Relaxed crystal structures

AgAsS2 (R-3m), relaxed in PBE:
{"group": "R-3m", "cell": {"a": 3.745, "c": 19.024}, "sites": [["Ag", "3a", 0, 0, 0], ["As", "3b", 0, 0, 0.5], ["S", "6c", 0, 0, 0.2438]]}

AgAsS2 (Cc), relaxed in PBE:
{"group": "Cc", "cell": {"a": 12.587, "b": 5.452, "c": 5.473, "beta": 111.77}, "sites": [["Ag", "4a", 0.24, 0.2769, 0.687], ["As", "4a", 0.0002, 0.2202, -0.0447], ["S", "4a", 0.9603, 0.1992, 0.3482], ["S", "4a", 0.1895, 0.2276, 0.1175]]}

AgAsS2 (Cc), relaxed in PBE:
{"group": "Cc", "cell": {"a": 7.624, "b": 8.425, "c": 6.696, "beta": 118.65}, "sites": [["Ag", "4a", 0, 0.5319, 0.25], ["As", "4a", 0.0455, 0.0705, 0.3233], ["S", "4a", 0.2596, 0.8762, 0.3513], ["S", "4a", 0.8401, 0.9175, 0.4195]]}

AgAsS2 (C2/c), relaxed in PBE:
{"group": "C2/c", "cell": {"a": 7.611, "b": 8.019, "c": 6.495, "beta": 121.92}, "sites": [["Ag", "4e", 0, 0.6115, 0.25], ["As", "4e", 0, 0.0927, 0.25], ["S", "8f", 0.2182, 0.906, 0.2321]]}

AgAsS2 (P21/c), relaxed in PBE:
{"group": "P2_1/c", "cell": {"a": 7.363, "b": 8.346, "c": 6.621, "beta": 115.21}, "sites": [["Ag", "4e", 0.1699, 0.1652, 0.4702], ["As", "4e", 0.2879, 0.6778, 0.5148], ["S", "4e", 0.0743, 0.6249, 0.8182], ["S", "4e", 0.5071, 0.6848, 0.3281]]}

Ag5AsS4 (Cmc21), relaxed in PBE:
{"group": "Cmc2_1", "cell": {"a": 7.57, "b": 12.321, "c": 9.51}, "sites": [["Ag", "4a", 0, 0.8612, 0.169], ["Ag", "8b", 0.2012, 0.0701, 0.3048], ["Ag", "8b", 0.3084, 0.107, 0.0005], ["As", "4a", 0, 0.3264, 0.1393], ["S", "4a", 0, 0.0057, -0.0084], ["S", "4a", 0, 0.5144, 0.1877], ["S", "8b", 0.2286, 0.2783, 0.2812]]}

Ge5As2S5 (P3m1), relaxed in PBE:
{"group": "P3m1", "cell": {"a": 3.781, "c": 21.035}, "sites": [["As", "1a", 0, 0, 0], ["As", "1b", "1/3", "2/3", 0.0628], ["Ge", "1c", "2/3", "1/3", 0.1634], ["S", "1a", 0, 0, 0.2225], ["Ge", "1b", "1/3", "2/3", 0.3271], ["S", "1c", "2/3", "1/3", 0.3875], ["Ge", "1a", 0, 0, 0.493], ["S", "1b", "1/3", "2/3", 0.5535], ["Ge", "1c", "2/3", "1/3", 0.659], ["S", "1a", 0, 0, 0.7194], ["Ge", "1b", "1/3", "2/3", 0.8252], ["S", "1c", "2/3", "1/3", 0.8849]]}

AgAsS2 (P21), relaxed in PBE:
{"group": "P2_1", "cell": {"a": 5.73, "b": 5.3, "c": 6.146, "beta": 95.49}, "sites": [["Ag", "2a", 0.5736, 0.477, 0.3154], ["As", "2a", 0.0651, -0.0462, 0.1944], ["S", "2a", -0.0139, 0.3979, 0.1855], ["S", "2a", 0.452, 0.9597, 0.261]]}

AgAsS2 (Pc), relaxed in PBE:
{"group": "Pc", "cell": {"a": 5.81, "b": 5.443, "c": 5.456, "beta": 93.51}, "sites": [["Ag", "2a", 0.48, 0.27, 0.553], ["As", "2a", -0.0052, 0.2239, 0.0425], ["S", "2a", 0.9211, 0.2014, 0.6088], ["S", "2a", 0.3765, 0.2412, 0.0691]]}
